Relaxed surfaces of Pb2Ta2O7 (Cmc21)

Miller indices refer to the conventional cell with roughly a = 4.0 Å, b = 27.4 Å, c = 5.8 Å. A slab's termination, or an adsorbate's site, needn't be the most stable one. Unless it was free, the lattice is the bulk crystal's, which may come from another functional.

A (010) slab (14 O, 4 Pb and 4 Ta atoms), relaxed in r2SCAN:
22
Lattice="3.9705 0 0 0 5.8199 0 0 0 26.342" pbc="T T F"
O 1.985 5.555 7.501
O 1.985 2.656 7.661
Pb 0 1.04 8.097
Ta 1.985 4.125 8.706
O 0 4.303 9.049
O 1.985 0.168 10.287
O 1.985 3.116 10.54
Pb 0 4.198 11.603
Ta 1.985 1.4 11.664
O 0 1.661 11.762
O 1.985 0.132 13.107
O 1.985 3.042 13.235
O 0 4.571 14.58
Pb 0 1.288 14.739
Ta 1.985 4.31 14.678
O 1.985 0.206 15.802
O 1.985 3.078 16.055
O 0 1.393 17.293
Ta 1.985 1.215 17.636
Pb 0 3.95 18.245
O 1.985 5.566 18.681
O 1.985 2.645 18.841

A (041) slab (42 O, 12 Pb and 12 Ta atoms), relaxed in r2SCAN with the first 24 atoms held:
66
Lattice="3.9705 0 0 -1.9853 17.8052 0 0 0 27.8819" pbc="T T F"
Pb 0 9.834 11.624
Pb 0 14.018 11.854
O 1.985 12.112 12.031
Pb 0 4.814 12.241
O 1.985 16.19 12.306
O 0 2.295 12.656
O 1.985 5.939 13.354
O 0 8.021 13.443
Ta 1.985 7.78 13.586
O 1.985 9.965 13.838
Ta 1.985 11.807 13.941
O 0 12.075 14.04
Ta 1.985 16.024 14.144
O 1.985 14.09 14.168
O 0 16.083 14.422
Ta 0 2.258 14.512
O 0 4.148 14.595
O 0 0.17 14.692
O 1.985 2.081 14.73
O 1.985 7.588 15.468
Pb 1.985 5.163 15.786
O 1.985 12.066 15.951
Pb 0 13.638 16.028
Pb 1.985 0.018 16.258
Pb 0 10.091 7.695
O 1.985 8.655 7.77
O 1.985 11.991 7.93
Pb 0 1.084 7.955
O 1.985 16.418 8.161
O 1.985 2.374 8.375
O 0 4.182 9.006
Ta 1.985 4.067 9.251
O 1.985 6.098 9.317
Ta 1.985 7.959 9.527
O 0 8.309 9.601
Ta 1.985 12.183 9.716
Ta 1.985 16.204 9.924
O 1.985 10.24 9.971
O 0 12.246 10.013
O 0 0.443 10.142
O 1.985 14.196 10.186
O 0 16.19 10.301
O 1.985 3.567 10.997
O 1.985 8.123 11.531
Pb 1.985 1.026 11.574
O 1.985 16.038 16.496
O 0 2.253 16.634
Pb 0 8.769 16.645
O 0 6.192 17.089
O 0 11.753 17.829
O 1.985 9.656 17.865
Ta 1.985 11.598 18.148
O 1.985 13.714 18.23
Ta 1.985 15.528 18.402
O 0 16.001 18.428
Ta 0 2.332 18.475
O 1.985 2.309 18.649
Ta 0 6.029 18.903
O 0 0.531 19.095
O 0 4.128 19.244
O 1.985 6.102 19.217
O 0 7.942 19.349
O 1.985 11.345 19.928
Pb 1.985 8.97 20.115
O 1.985 15.95 20.238
Pb 0 17.389 20.374

A (110) slab (42 O, 12 Pb and 12 Ta atoms), relaxed in r2SCAN:
66
Lattice="5.8199 0 0 0 13.6191 0 0 0 26.6698" pbc="T T F"
O 4.154 0.794 7.123
O 0.09 3.312 7.508
O 2.777 3.436 7.624
Ta 4.306 2.406 7.878
O 5.797 6 8.239
O 2.585 6.118 8.189
Ta 1.34 4.709 8.309
Pb 1.251 8.031 8.46
O 4.074 10.102 8.77
Pb 3.912 12.418 8.851
O 1.626 12.569 9.25
O 4.428 1.939 9.701
Pb 1.302 1.44 9.902
Pb 4.189 6.013 10.049
O 1.381 4.248 10.094
O 5.503 8.023 10.255
O 2.75 8.105 10.312
Ta 4.152 9.38 10.459
O 5.76 10.785 10.917
Ta 1.273 12.048 11.035
O 2.938 10.986 11.058
O 2.95 0.175 11.31
O 0.042 13.602 11.263
Ta 4.243 1.555 11.727
O 0.178 2.562 11.847
O 2.983 2.878 11.965
Ta 1.315 4.302 12.21
O 5.721 5.506 12.209
O 2.598 5.685 12.252
Pb 1.267 7.662 12.48
O 4.224 9.209 12.613
Pb 4.11 11.817 12.955
O 1.545 12.048 13.101
O 4.455 0.993 13.569
Pb 1.2 1.223 13.715
O 1.314 3.831 14.057
Pb 4.177 5.379 14.19
O 5.508 7.355 14.418
O 2.811 7.534 14.461
Ta 4.225 8.738 14.46
O 0.073 10.162 14.704
O 3.088 10.478 14.823
Ta 1.333 11.485 14.943
O 0.04 12.865 15.36
O 2.952 13.058 15.406
Ta 4.183 0.992 15.634
O 0.028 2.054 15.611
O 2.85 2.255 15.752
Ta 1.242 3.661 16.21
O 5.66 4.936 16.358
O 2.593 5.017 16.415
Pb 1.279 7.028 16.621
O 4.291 8.792 16.576
Pb 4.212 11.6 16.768
O 1.518 11.102 16.969
O 4.536 0.471 17.42
Pb 1.002 0.622 17.819
O 1.164 2.939 17.9
Pb 4.161 5.01 18.209
O 2.887 7.04 18.43
Ta 4.25 8.331 18.361
O 5.495 6.922 18.481
Ta 1.396 10.634 18.792
O 5.687 9.604 19.046
O 3 9.728 19.162
O 1.244 12.246 19.546

A (130) slab (42 O, 12 Pb and 12 Ta atoms), relaxed in r2SCAN:
66
Lattice="5.8199 0 0 0 14.7313 0 0 0 25.7543" pbc="T T F"
O 4.132 3.652 7.068
O 4.1 13.623 7.632
Pb 4.169 9.341 7.93
Pb 3.886 1.025 8.235
O 0.075 5.889 8.176
Ta 4.295 4.891 8.317
O 2.766 5.978 8.39
O 5.499 11.155 8.566
O 2.85 11.205 8.663
O 1.611 1.15 8.758
Ta 4.2 12.453 9.05
Ta 1.296 7.038 9.297
O 5.725 8.335 9.378
O 2.554 8.463 9.402
O 4.457 3.858 9.89
O 5.767 13.706 9.913
Pb 1.318 3.338 9.999
O 2.95 13.869 10.065
Pb 1.251 10.434 10.167
Ta 1.289 0.152 10.337
O 1.285 6.238 10.945
O 0.076 1.619 10.985
O 2.964 1.777 11.063
O 4.276 11.772 11.142
Pb 4.212 7.586 11.727
Ta 4.25 3.027 11.779
O 0.174 4.014 12.15
Pb 4.113 14.168 12.104
O 2.976 4.282 12.264
O 1.545 14.294 12.324
O 5.519 9.452 12.386
O 2.828 9.628 12.378
Ta 4.225 10.805 12.756
Ta 1.315 5.532 12.998
O 4.455 2.043 13.431
O 5.738 6.709 13.376
O 2.609 6.884 13.368
O 0.066 12.054 13.491
O 3.084 12.322 13.605
Pb 1.203 2.169 13.65
Pb 1.302 8.75 14.027
Ta 1.34 13.309 13.975
O 1.366 4.564 14.613
O 0.054 14.56 14.692
O 4.195 10.098 14.81
O 2.986 14.718 14.769
Ta 4.199 1.453 15.417
Pb 4.161 5.902 15.588
O 0.04 2.468 15.689
O 2.857 2.63 15.842
Pb 4.228 12.999 15.755
O 1.547 12.479 15.865
O 5.464 7.874 16.352
O 2.815 8.001 16.377
Ta 4.206 9.299 16.457
Ta 1.29 3.884 16.704
O 4.521 0.455 16.996
O 5.76 5.131 17.091
O 2.589 5.182 17.188
O 5.676 10.358 17.364
Ta 1.385 11.446 17.437
Pb 0.976 0.581 17.519
O 2.985 10.448 17.578
Pb 1.259 6.996 17.824
O 1.19 2.713 18.122
O 1.222 12.684 18.686
